Relaxed structures from a DFT study of an adlayer of Me-amd on Al/Sc-terminated Al3Sc(111)

They can include metastable forms and reference structures, such as a clean host or a free molecule. Learned potentials proposed many of the starting structures, and made any amorphous part.

A slab (Al84C16H36N8Sc28), relaxed in rev-vdW-DF2 with the first 56 atoms held:
172
Lattice="15.3199 0 0 -7.66 13.2674 0 0 0 27.5" pbc="T T F"
Sc 0 0 6
Al 7.66 0 6
Al 2.736 0.948 6
Al 10.396 0.948 6
Sc 5.471 1.895 6
Al 13.131 1.895 6
Al 0.547 2.843 6
Al 8.207 2.843 6
Al 3.283 3.791 6
Sc 10.943 3.791 6
Al -1.641 4.738 6
Al 6.019 4.738 6
Sc 1.094 5.686 6
Al 8.754 5.686 6
Al -3.83 6.634 6
Al 3.83 6.634 6
Al -1.094 7.581 6
Sc 6.566 7.581 6
Al 1.641 8.529 6
Al 9.301 8.529 6
Sc -3.283 9.477 6
Al 4.377 9.477 6
Al -0.547 10.424 6
Al 7.113 10.424 6
Al -5.471 11.372 6
Sc 2.189 11.372 6
Al -2.736 12.32 6
Al 4.924 12.32 6
Al 6.019 0.316 8.364
Al 13.678 0.316 8.364
Al 1.094 1.264 8.364
Sc 8.754 1.264 8.364
Al 3.83 2.211 8.364
Al 11.49 2.211 8.364
Sc -1.094 3.159 8.364
Al 6.566 3.159 8.364
Al 1.641 4.107 8.364
Al 9.301 4.107 8.364
Sc 4.377 5.054 8.364
Al 12.037 5.054 8.364
Al -0.547 6.002 8.364
Al 7.113 6.002 8.364
Al 2.189 6.95 8.364
Sc 9.848 6.95 8.364
Al -2.736 7.897 8.364
Al 4.924 7.897 8.364
Sc 0 8.845 8.364
Al 7.66 8.845 8.364
Al -4.924 9.793 8.364
Al 2.736 9.793 8.364
Al -2.189 10.74 8.364
Sc 5.471 10.74 8.364
Al 0.547 11.688 8.364
Al 8.207 11.688 8.364
Sc -4.377 12.636 8.364
Al 3.283 12.636 8.364
Sc -2.19 6.316 10.635
Al 4.347 0.641 10.68
Al -0.552 1.576 10.691
Al 7.137 1.556 10.687
Al 4.942 3.502 10.68
Al 5.488 6.298 10.731
Al 0.537 7.243 10.745
Al 8.213 7.27 10.705
Al -4.35 8.218 10.741
Al 1.108 10.114 10.725
Al 6.573 11.969 10.748
Al -5.985 12.973 10.72
Sc 2.177 2.548 10.774
Al 9.832 2.47 10.843
Al 12.563 3.485 10.75
Al -0.037 4.374 10.825
Sc 7.681 4.427 10.759
Al 2.792 5.379 10.832
Al 10.37 5.425 10.813
Sc 3.272 8.205 10.794
Al -1.583 9.152 10.808
Al 6.003 9.196 10.773
Sc 8.771 10.098 10.791
Al 3.841 11.04 10.812
Al -3.859 11.103 10.824
Sc -1.106 11.99 10.758
Al 1.629 12.925 10.761
Sc 12.051 0.607 10.924
Sc 5.464 1.91 12.92
Sc 0.041 0.019 12.984
Sc 6.574 7.581 13.027
Al 7.649 0.069 13.112
Al 13.381 2.032 13.106
Al 8.062 2.797 13.102
Al 3.421 3.738 13.106
Al -1.724 4.798 13.112
Al -3.756 6.697 13.104
Al -1.086 7.497 13.082
Al 9.277 8.315 13.098
Al 1.452 8.646 13.073
Al -2.728 12.485 13.104
Al 2.763 0.926 13.181
Sc 10.909 3.821 13.17
Al 5.984 4.754 13.168
Sc 1.126 5.668 13.173
Sc -3.288 9.51 13.155
Al 4.441 9.458 13.221
Al 10.32 0.953 13.312
Al -0.578 10.443 13.263
Al 7.142 10.457 13.252
Sc 2.194 11.396 13.272
Al 0.632 2.786 13.404
Al 8.673 5.683 13.361
Al 3.921 6.66 13.368
Al -5.509 11.454 13.362
Al 4.991 12.305 13.468
N 10.411 2.306 14.71
N 9.55 4.623 14.745
N 2.66 6.033 14.722
N -1.879 10.272 14.715
N -4.324 10.681 14.715
C 9.187 3.171 14.816
N 1.094 4.111 14.758
C 2.529 4.537 14.821
C -2.955 11.307 14.806
N 2.686 11.637 15.422
N 4.894 12.318 15.416
H 0.615 11.338 15.524
H 6.761 13.265 15.522
H 12.104 1.511 15.666
H 2.662 7.901 15.69
H -0.67 8.874 15.725
H 9.406 9.722 15.709
H -0.716 3.777 15.778
H 10.099 6.383 15.757
C 11.21 2.099 15.925
C 2.513 6.837 15.946
C -1.566 9.486 15.919
H 8.017 1.755 15.965
H 3.213 2.85 16.002
C 8.314 2.816 16.017
H 7.398 3.428 16.021
C 3.283 3.95 16.011
C 0.301 4.144 15.997
H 4.348 4.228 15.963
C 9.925 5.319 15.988
C -4.951 10.199 15.957
C -2.806 12.234 16.01
H -1.813 12.711 16.002
H -3.568 13.029 15.975
C 3.809 11.905 16.089
H -2.374 8.787 16.198
C 1.483 11.357 16.204
C 6.102 12.653 16.164
H 11.556 3.045 16.373
H 10.852 4.931 16.44
H 0.195 5.16 16.412
H 1.513 6.748 16.402
H -4.339 9.448 16.482
H 6.676 11.76 16.471
H 10.651 1.536 16.697
H 9.12 5.269 16.742
H 3.269 6.571 16.707
H 1.516 10.373 16.707
H -5.161 11.027 16.659
H 0.733 3.491 16.777
H -1.353 10.134 16.788
H 8.836 2.979 16.977
H 2.88 4.309 16.975
H -2.921 11.698 16.971
H 1.275 12.14 16.956
H 5.888 13.265 17.057
C 3.886 11.751 17.589
H 4.861 11.345 17.887
H 3.106 11.083 17.968
H 3.767 12.725 18.092

A slab (Al84C16H36N8Sc28), relaxed in rev-vdW-DF2 with the first 56 atoms held:
172
Lattice="15.3199 0 0 -7.66 13.2674 0 0 0 27.5" pbc="T T F"
Sc 0 0 6
Al 7.66 0 6
Al 2.736 0.948 6
Al 10.396 0.948 6
Sc 5.471 1.895 6
Al 13.131 1.895 6
Al 0.547 2.843 6
Al 8.207 2.843 6
Al 3.283 3.791 6
Sc 10.943 3.791 6
Al -1.641 4.738 6
Al 6.019 4.738 6
Sc 1.094 5.686 6
Al 8.754 5.686 6
Al -3.83 6.634 6
Al 3.83 6.634 6
Al -1.094 7.581 6
Sc 6.566 7.581 6
Al 1.641 8.529 6
Al 9.301 8.529 6
Sc -3.283 9.477 6
Al 4.377 9.477 6
Al -0.547 10.424 6
Al 7.113 10.424 6
Al -5.471 11.372 6
Sc 2.189 11.372 6
Al -2.736 12.32 6
Al 4.924 12.32 6
Al 6.019 0.316 8.364
Al 13.678 0.316 8.364
Al 1.094 1.264 8.364
Sc 8.754 1.264 8.364
Al 3.83 2.211 8.364
Al 11.49 2.211 8.364
Sc -1.094 3.159 8.364
Al 6.566 3.159 8.364
Al 1.641 4.107 8.364
Al 9.301 4.107 8.364
Sc 4.377 5.054 8.364
Al 12.037 5.054 8.364
Al -0.547 6.002 8.364
Al 7.113 6.002 8.364
Al 2.189 6.95 8.364
Sc 9.848 6.95 8.364
Al -2.736 7.897 8.364
Al 4.924 7.897 8.364
Sc 0 8.845 8.364
Al 7.66 8.845 8.364
Al -4.924 9.793 8.364
Al 2.736 9.793 8.364
Al -2.189 10.74 8.364
Sc 5.471 10.74 8.364
Al 0.547 11.688 8.364
Al 8.207 11.688 8.364
Sc -4.377 12.636 8.364
Al 3.283 12.636 8.364
Sc -2.187 6.322 10.636
Al 4.345 0.635 10.686
Al 7.135 1.548 10.681
Al -0.55 1.593 10.688
Al 4.942 3.503 10.682
Al 12.569 3.501 10.74
Al 0.539 7.239 10.739
Al 8.19 7.279 10.728
Al -4.357 8.228 10.749
Al 1.093 10.111 10.703
Al 6.541 11.995 10.739
Al -6.003 12.969 10.727
Al 1.621 12.95 10.733
Sc 12.044 0.646 10.799
Sc 2.178 2.541 10.77
Al 9.835 2.474 10.826
Al -0.03 4.38 10.819
Sc 7.689 4.42 10.754
Al 2.804 5.375 10.84
Al 10.372 5.438 10.822
Al 5.503 6.319 10.756
Sc 3.262 8.211 10.786
Al -1.582 9.159 10.812
Al 5.993 9.168 10.819
Al -3.876 11.101 10.841
Al 3.872 11.056 10.78
Sc -1.109 11.989 10.765
Sc 8.724 10.107 10.926
Sc 5.481 1.895 12.922
Sc 0.015 0.026 12.982
Sc 2.189 11.386 13.028
Al 13.353 2.004 13.088
Al 8.091 2.761 13.092
Al 3.418 3.712 13.109
Al 5.974 4.713 13.087
Al -1.714 4.786 13.104
Al -3.728 6.681 13.105
Al -1.07 7.495 13.098
Al 9.35 8.265 13.08
Al 1.463 8.669 13.091
Al -2.727 12.479 13.11
Al 7.685 0.032 13.17
Al 2.761 0.929 13.181
Sc 10.931 3.774 13.16
Sc 1.121 5.662 13.168
Sc -3.242 9.517 13.174
Al 4.352 9.49 13.224
Al 8.742 5.642 13.307
Al 3.889 6.635 13.306
Sc 6.589 7.591 13.282
Al 4.934 12.33 13.269
Al 10.373 0.869 13.366
Al 0.61 2.787 13.4
Al -0.511 10.508 13.355
Al -5.488 11.467 13.399
Al 7.071 10.517 13.546
N 10.45 2.282 14.715
N 9.569 4.597 14.73
N 2.682 6.013 14.706
N -1.866 10.269 14.748
N -4.306 10.671 14.73
C 9.22 3.145 14.806
N 1.094 4.11 14.756
C 2.534 4.52 14.816
C -2.946 11.304 14.823
H 6.543 5.952 15.527
N 6.682 8.043 15.46
N 7.094 10.318 15.486
H 7.743 12.304 15.618
H 12.088 1.402 15.702
H 2.77 7.875 15.688
H 9.469 9.627 15.704
H -0.724 3.842 15.781
H 10.095 6.357 15.759
H -0.669 8.863 15.756
C 2.479 6.835 15.91
C -4.833 9.987 15.921
H 8.041 1.731 15.953
C 11.201 2.008 15.951
H 3.2 2.831 16.003
C 8.335 2.792 15.999
H 7.417 3.402 15.988
C 3.28 3.929 16.01
C 0.318 4.122 16.006
H 4.348 4.195 15.962
C 10.034 5.274 15.952
C -1.414 9.638 15.999
C -2.806 12.243 16.018
H -1.824 12.742 16.003
H -3.588 13.019 15.983
C 6.813 9.177 16.141
C 6.501 6.806 16.223
H 1.428 6.857 16.247
H -4.231 9.108 16.208
H 11.039 4.947 16.271
C 7.262 11.546 16.26
H 11.559 2.925 16.446
H 0.293 5.115 16.483
H -2.229 9.146 16.553
H 6.299 11.968 16.602
H 10.601 1.432 16.678
H 0.711 3.394 16.739
H 5.519 6.755 16.728
H -0.929 10.368 16.673
H 9.336 5.121 16.794
H 3.102 6.489 16.754
H -4.893 10.664 16.794
H 8.846 2.959 16.964
H 2.878 4.291 16.975
H 7.298 6.651 16.972
H -2.897 11.706 16.98
H 7.921 11.407 17.132
C 6.659 9.218 17.643
H 6.12 8.346 18.023
H 6.117 10.12 17.954
H 7.646 9.244 18.136

A slab (Al84C16H36N8Sc28), relaxed in rev-vdW-DF2 with the first 56 atoms held:
172
Lattice="15.3199 0 0 -7.66 13.2674 0 0 0 27.5" pbc="T T F"
Sc 0 0 6
Al 7.66 0 6
Al 2.736 0.948 6
Al 10.396 0.948 6
Sc 5.471 1.895 6
Al 13.131 1.895 6
Al 0.547 2.843 6
Al 8.207 2.843 6
Al 3.283 3.791 6
Sc 10.943 3.791 6
Al -1.641 4.738 6
Al 6.019 4.738 6
Sc 1.094 5.686 6
Al 8.754 5.686 6
Al -3.83 6.634 6
Al 3.83 6.634 6
Al -1.094 7.581 6
Sc 6.566 7.581 6
Al 1.641 8.529 6
Al 9.301 8.529 6
Sc -3.283 9.477 6
Al 4.377 9.477 6
Al -0.547 10.424 6
Al 7.113 10.424 6
Al -5.471 11.372 6
Sc 2.189 11.372 6
Al -2.736 12.32 6
Al 4.924 12.32 6
Al 6.019 0.316 8.364
Al 13.678 0.316 8.364
Al 1.094 1.264 8.364
Sc 8.754 1.264 8.364
Al 3.83 2.211 8.364
Al 11.49 2.211 8.364
Sc -1.094 3.159 8.364
Al 6.566 3.159 8.364
Al 1.641 4.107 8.364
Al 9.301 4.107 8.364
Sc 4.377 5.054 8.364
Al 12.037 5.054 8.364
Al -0.547 6.002 8.364
Al 7.113 6.002 8.364
Al 2.189 6.95 8.364
Sc 9.848 6.95 8.364
Al -2.736 7.897 8.364
Al 4.924 7.897 8.364
Sc 0 8.845 8.364
Al 7.66 8.845 8.364
Al -4.924 9.793 8.364
Al 2.736 9.793 8.364
Al -2.189 10.74 8.364
Sc 5.471 10.74 8.364
Al 0.547 11.688 8.364
Al 8.207 11.688 8.364
Sc -4.377 12.636 8.364
Al 3.283 12.636 8.364
Sc -2.188 6.321 10.636
Al 4.346 0.634 10.685
Al 7.135 1.548 10.68
Al -0.549 1.593 10.688
Al 4.943 3.503 10.682
Al 12.569 3.501 10.739
Al 0.538 7.239 10.739
Al 8.188 7.279 10.73
Al -4.357 8.229 10.749
Al 1.093 10.111 10.703
Al 6.541 11.996 10.737
Al -6.003 12.968 10.727
Al 1.621 12.95 10.732
Sc 12.044 0.646 10.797
Sc 2.179 2.541 10.771
Al 9.835 2.474 10.826
Al -0.03 4.38 10.819
Sc 7.69 4.42 10.753
Al 2.803 5.375 10.84
Al 10.371 5.439 10.823
Al 5.504 6.32 10.758
Sc 3.261 8.211 10.784
Al -1.583 9.159 10.812
Al 5.992 9.168 10.823
Al -3.876 11.1 10.842
Al 3.872 11.055 10.78
Sc -1.109 11.989 10.765
Sc 8.724 10.107 10.929
Sc 5.482 1.893 12.921
Sc 0.016 0.026 12.981
Sc 2.189 11.385 13.027
Al 13.354 2.003 13.088
Al 8.092 2.761 13.092
Al 3.42 3.711 13.109
Al 5.978 4.711 13.085
Al -1.714 4.785 13.104
Al -3.727 6.681 13.104
Al -1.069 7.495 13.098
Al 9.351 8.263 13.077
Al 1.464 8.668 13.091
Al -2.728 12.478 13.11
Al 7.685 0.03 13.17
Al 2.762 0.927 13.18
Sc 10.93 3.773 13.16
Sc 1.121 5.662 13.168
Sc -3.241 9.516 13.174
Al 4.351 9.486 13.233
Al 8.736 5.642 13.319
Al 3.885 6.636 13.299
Sc 6.586 7.592 13.288
Al 4.932 12.33 13.261
Al 10.372 0.867 13.365
Al 0.611 2.787 13.399
Al -0.511 10.506 13.352
Al -5.494 11.465 13.414
Al 7.062 10.521 13.56
N 10.452 2.279 14.715
N 9.574 4.595 14.733
N 2.684 6.011 14.705
N -1.863 10.268 14.748
N -4.302 10.669 14.735
C 9.223 3.143 14.806
N 1.095 4.109 14.755
C 2.536 4.518 14.815
C -2.942 11.303 14.824
H 6.255 5.998 15.508
N 6.723 8.041 15.464
N 7.095 10.323 15.5
H 7.149 12.414 15.597
H 12.089 1.398 15.704
H 2.769 7.876 15.682
H 9.483 9.616 15.714
H -0.723 3.836 15.779
H 10.1 6.351 15.769
H -0.675 8.856 15.758
H 8.038 1.731 15.95
C 10.062 5.264 15.95
C 2.5 6.831 15.913
C -4.81 9.958 15.918
C 11.197 1.999 15.953
H 3.196 2.829 16.006
C 8.336 2.791 15.998
H 7.421 3.405 15.987
C 3.279 3.928 16.012
C 0.316 4.127 16.003
H 4.348 4.19 15.964
C -1.403 9.646 16.001
C -2.801 12.243 16.018
H -1.82 12.743 16.001
H -3.583 13.018 15.984
H 11.081 4.951 16.237
C 6.492 6.809 16.218
H -4.215 9.062 16.166
C 6.918 9.161 16.153
H 1.458 6.837 16.277
C 7.221 11.552 16.281
H 11.549 2.914 16.456
H 0.281 5.125 16.47
H -2.219 9.176 16.573
H 10.596 1.415 16.673
H 0.714 3.411 16.745
H 3.152 6.497 16.74
H -0.898 10.376 16.659
H 9.39 5.088 16.809
H 7.382 6.483 16.786
H -4.839 10.609 16.812
H 8.19 11.627 16.806
H 5.634 6.89 16.91
H 8.847 2.954 16.964
H 2.878 4.293 16.975
H -2.889 11.708 16.981
H 6.407 11.669 17.017
C 6.929 9.158 17.663
H 7.211 8.179 18.065
H 5.926 9.401 18.053
H 7.625 9.906 18.06

A slab (Al84C16H36N8Sc28), relaxed in rev-vdW-DF2 with the first 56 atoms held:
172
Lattice="15.3199 0 0 -7.66 13.2674 0 0 0 27.5" pbc="T T F"
Sc 0 0 6
Al 7.66 0 6
Al 2.736 0.948 6
Al 10.396 0.948 6
Sc 5.471 1.895 6
Al 13.131 1.895 6
Al 0.547 2.843 6
Al 8.207 2.843 6
Al 3.283 3.791 6
Sc 10.943 3.791 6
Al -1.641 4.738 6
Al 6.019 4.738 6
Sc 1.094 5.686 6
Al 8.754 5.686 6
Al -3.83 6.634 6
Al 3.83 6.634 6
Al -1.094 7.581 6
Sc 6.566 7.581 6
Al 1.641 8.529 6
Al 9.301 8.529 6
Sc -3.283 9.477 6
Al 4.377 9.477 6
Al -0.547 10.424 6
Al 7.113 10.424 6
Al -5.471 11.372 6
Sc 2.189 11.372 6
Al -2.736 12.32 6
Al 4.924 12.32 6
Al 6.019 0.316 8.364
Al 13.678 0.316 8.364
Al 1.094 1.264 8.364
Sc 8.754 1.264 8.364
Al 3.83 2.211 8.364
Al 11.49 2.211 8.364
Sc -1.094 3.159 8.364
Al 6.566 3.159 8.364
Al 1.641 4.107 8.364
Al 9.301 4.107 8.364
Sc 4.377 5.054 8.364
Al 12.037 5.054 8.364
Al -0.547 6.002 8.364
Al 7.113 6.002 8.364
Al 2.189 6.95 8.364
Sc 9.848 6.95 8.364
Al -2.736 7.897 8.364
Al 4.924 7.897 8.364
Sc 0 8.845 8.364
Al 7.66 8.845 8.364
Al -4.924 9.793 8.364
Al 2.736 9.793 8.364
Al -2.189 10.74 8.364
Sc 5.471 10.74 8.364
Al 0.547 11.688 8.364
Al 8.207 11.688 8.364
Sc -4.377 12.636 8.364
Al 3.283 12.636 8.364
Al 4.329 0.601 10.748
Al -0.565 1.586 10.69
Al 7.094 1.561 10.713
Al 4.925 3.514 10.732
Al 12.537 3.473 10.716
Sc 7.684 4.431 10.75
Al 2.741 5.375 10.724
Sc -2.141 6.334 10.729
Al 8.174 7.271 10.745
Al -4.349 8.193 10.719
Sc 3.323 8.229 10.732
Al -1.607 9.175 10.726
Al 1.103 10.123 10.732
Al -3.849 11.09 10.74
Al 3.807 11.091 10.75
Sc -1.115 11.999 10.744
Al 6.56 12.014 10.711
Al -5.988 12.956 10.732
Sc 2.174 2.535 10.758
Al 9.802 2.477 10.826
Al -0.036 4.367 10.837
Al 10.383 5.43 10.811
Al 5.497 6.304 10.793
Al 0.551 7.311 10.792
Sc 8.755 10.098 10.804
Al 1.602 12.945 10.753
Sc 12.016 0.614 10.877
Al 6.014 9.224 10.882
Sc 0.045 0.032 12.973
Sc 5.415 1.869 13.007
Al 13.294 1.98 13.047
Al 3.841 6.509 13.026
Al 9.427 8.333 13.043
Al 1.664 8.644 13.005
Sc -3.281 9.507 13.011
Al 8.025 2.795 13.093
Al 3.422 3.814 13.068
Al -1.759 4.696 13.1
Sc 1.089 5.702 13.143
Al -3.732 6.691 13.117
Al 7.608 0.044 13.157
Sc 10.851 3.808 13.163
Al 4.37 9.602 13.188
Al -0.587 10.347 13.166
Sc 2.164 11.424 13.245
Al -5.432 11.45 13.184
Al 2.72 0.953 13.298
Al 10.286 0.963 13.285
Al 5.998 4.755 13.255
Sc 6.546 7.666 13.251
Al 7.108 10.557 13.269
Al -2.754 12.327 13.33
Al 0.556 2.792 13.383
Al 8.65 5.704 13.369
Al -1.112 7.639 13.353
Al 4.969 12.332 13.451
N 10.366 2.3 14.71
N 0.621 4.219 14.717
N -0.23 6.541 14.726
C 9.143 3.167 14.811
N 9.52 4.618 14.753
C -0.6 5.091 14.8
N 4.931 8.706 14.955
N 7.164 9.381 14.973
H 2.875 8.382 15.224
H 9.093 10.173 15.258
N 2.674 11.595 15.417
N 4.864 12.337 15.412
H 14.388 0.021 15.502
H 0.629 11.133 15.515
C 6.115 8.796 15.599
H 12.059 1.536 15.688
H 2.222 3.285 15.717
H 0.401 8.271 15.737
H 10.181 6.328 15.781
C 3.81 8.218 15.777
C 8.368 9.556 15.805
C 11.113 2.039 15.944
C 1.401 3.986 15.943
H 7.961 1.754 15.953
C 8.261 2.813 16.004
H 7.347 3.427 16.002
H -1.766 3.692 15.971
C -1.485 4.756 15.996
C 9.832 5.308 16.013
H -2.405 5.362 15.973
H 3.885 7.14 16.001
C 0.138 7.227 15.974
H 8.862 8.598 16.038
C 3.785 11.903 16.085
C 1.485 11.254 16.2
C 6.048 12.729 16.168
H 1.863 4.905 16.342
H 11.366 2.96 16.491
H 1.006 6.769 16.478
H 10.553 1.376 16.632
H 10.631 4.815 16.591
H 6.613 11.868 16.566
H 0.788 3.529 16.742
H 8.942 5.393 16.666
H -0.701 7.255 16.693
H 3.742 8.788 16.719
H 8.127 10.082 16.744
H 1.589 10.3 16.75
H 1.208 12.05 16.914
H 13.47 0.14 17.006
H 8.781 2.976 16.967
H -0.977 4.95 16.959
C 6.268 8.231 16.99
H 5.613 7.367 17.142
H 7.296 7.913 17.185
C 3.862 11.782 17.59
H 6.002 8.989 17.749
H 4.844 11.403 17.903
H 3.09 11.118 17.991
H 3.733 12.769 18.067

A slab (Al84C20H45N10Sc28), relaxed in rev-vdW-DF2 with the first 56 atoms held:
187
Lattice="15.3199 0 0 -7.66 13.2674 0 0 0 27.5" pbc="T T F"
Sc 0 0 6
Al 7.66 0 6
Al 2.736 0.948 6
Al 10.396 0.948 6
Sc 5.471 1.895 6
Al 13.131 1.895 6
Al 0.547 2.843 6
Al 8.207 2.843 6
Al 3.283 3.791 6
Sc 10.943 3.791 6
Al -1.641 4.738 6
Al 6.019 4.738 6
Sc 1.094 5.686 6
Al 8.754 5.686 6
Al -3.83 6.634 6
Al 3.83 6.634 6
Al -1.094 7.581 6
Sc 6.566 7.581 6
Al 1.641 8.529 6
Al 9.301 8.529 6
Sc -3.283 9.477 6
Al 4.377 9.477 6
Al -0.547 10.424 6
Al 7.113 10.424 6
Al -5.471 11.372 6
Sc 2.189 11.372 6
Al -2.736 12.32 6
Al 4.924 12.32 6
Al 6.019 0.316 8.364
Al 13.678 0.316 8.364
Al 1.094 1.264 8.364
Sc 8.754 1.264 8.364
Al 3.83 2.211 8.364
Al 11.49 2.211 8.364
Sc -1.094 3.159 8.364
Al 6.566 3.159 8.364
Al 1.641 4.107 8.364
Al 9.301 4.107 8.364
Sc 4.377 5.054 8.364
Al 12.037 5.054 8.364
Al -0.547 6.002 8.364
Al 7.113 6.002 8.364
Al 2.189 6.95 8.364
Sc 9.848 6.95 8.364
Al -2.736 7.897 8.364
Al 4.924 7.897 8.364
Sc 0 8.845 8.364
Al 7.66 8.845 8.364
Al -4.924 9.793 8.364
Al 2.736 9.793 8.364
Al -2.189 10.74 8.364
Sc 5.471 10.74 8.364
Al 0.547 11.688 8.364
Al 8.207 11.688 8.364
Sc -4.377 12.636 8.364
Al 3.283 12.636 8.364
Al 4.324 0.622 10.71
Al -0.566 1.584 10.694
Al 7.097 1.567 10.692
Al 4.923 3.538 10.711
Al 12.539 3.464 10.716
Al 2.744 5.381 10.72
Sc -2.133 6.322 10.713
Al 8.176 7.27 10.743
Al -4.333 8.201 10.737
Sc 3.326 8.23 10.723
Al -1.64 9.172 10.737
Al 1.089 10.115 10.733
Al 3.799 11.091 10.747
Al 6.556 12.018 10.707
Al 1.591 12.945 10.748
Al -5.988 12.956 10.733
Sc 2.18 2.536 10.758
Al 9.8 2.477 10.826
Al -0.029 4.358 10.833
Sc 7.684 4.435 10.751
Al 10.386 5.427 10.8
Al 5.5 6.312 10.789
Al 0.55 7.319 10.796
Sc 8.749 10.096 10.797
Al -3.858 11.058 10.765
Sc -1.15 12.001 10.838
Sc 12.009 0.612 10.879
Al 6.012 9.226 10.878
Sc 5.425 1.905 12.936
Sc 0.036 0.04 12.974
Al 3.844 6.52 13.032
Al -3.746 6.654 13.044
Al 9.407 8.314 13.017
Al 1.698 8.623 13.01
Al 7.631 0.102 13.128
Al 13.291 1.971 13.056
Al 8.029 2.811 13.095
Al 3.431 3.827 13.064
Al -1.754 4.686 13.091
Sc 1.105 5.687 13.135
Al -0.521 10.271 13.089
Al -5.456 11.48 13.116
Sc 10.849 3.805 13.163
Sc 6.545 7.671 13.245
Sc -3.28 9.506 13.238
Al 4.372 9.612 13.188
Sc 2.16 11.43 13.237
Al 2.744 0.973 13.26
Al 10.293 0.965 13.287
Al 6 4.768 13.264
Al -1.081 7.592 13.293
Al 7.108 10.566 13.252
Al 0.558 2.793 13.366
Al 8.651 5.705 13.38
Al 4.962 12.325 13.477
Al -2.76 12.394 13.511
N 10.373 2.3 14.715
N 0.618 4.213 14.713
N -0.239 6.531 14.712
C 9.149 3.165 14.816
N 9.518 4.615 14.763
C -0.605 5.082 14.797
N 4.948 8.735 14.959
N 7.181 9.407 14.957
H 2.894 8.413 15.238
H 9.137 10.15 15.199
N -3.127 9.927 15.433
N 2.607 11.657 15.42
N -2.584 12.181 15.449
N 4.834 12.282 15.443
H 0.591 11.076 15.465
H 6.907 12.548 15.533
H 5.242 0.997 15.554
H -3.754 7.937 15.551
C 6.136 8.829 15.595
H 12.058 1.524 15.697
H 2.241 3.317 15.709
H 0.339 8.282 15.72
H 10.101 6.344 15.795
C 3.831 8.255 15.79
C 8.393 9.581 15.775
H 7.99 1.734 15.948
C 0.213 7.207 15.935
C 11.117 2.037 15.95
C 8.268 2.798 16.006
H 7.342 3.396 16.003
H -1.773 3.688 15.969
C 1.361 3.936 15.952
C -1.485 4.75 15.998
C 9.831 5.3 16.022
H -2.401 5.361 15.979
H 3.906 7.179 16.023
H 8.855 8.618 16.046
C -2.781 11.026 16.103
C 3.706 11.97 16.104
C 5.319 0.127 16.226
C -3.375 8.722 16.222
C 1.394 11.342 16.175
C 6.038 12.57 16.214
H 1.183 6.83 16.306
H 1.733 4.849 16.445
H 11.379 2.959 16.493
H 10.551 1.385 16.643
H 10.681 4.854 16.566
H 6.328 0.152 16.676
H 13.675 0.301 16.691
H 0.752 3.372 16.683
H 8.961 5.322 16.706
H -2.459 8.321 16.694
H 3.763 8.835 16.726
H 8.17 10.155 16.691
H -0.521 7.113 16.756
H 1.021 12.205 16.759
H 1.523 10.478 16.855
H 4.568 0.277 17.021
H 8.782 2.965 16.972
H -0.971 4.933 16.96
C 6.294 8.288 16.995
H -4.131 8.879 17.015
H 6.234 11.818 16.999
H 5.628 7.437 17.17
H 7.32 7.958 17.186
C -2.602 10.975 17.604
C 3.723 11.979 17.616
H 6.049 9.067 17.74
H -2.144 10.026 17.91
H 4.212 11.067 18.003
H -1.974 11.793 17.972
H 2.717 12.02 18.042
H 4.294 12.835 17.999
H -3.577 11.044 18.117
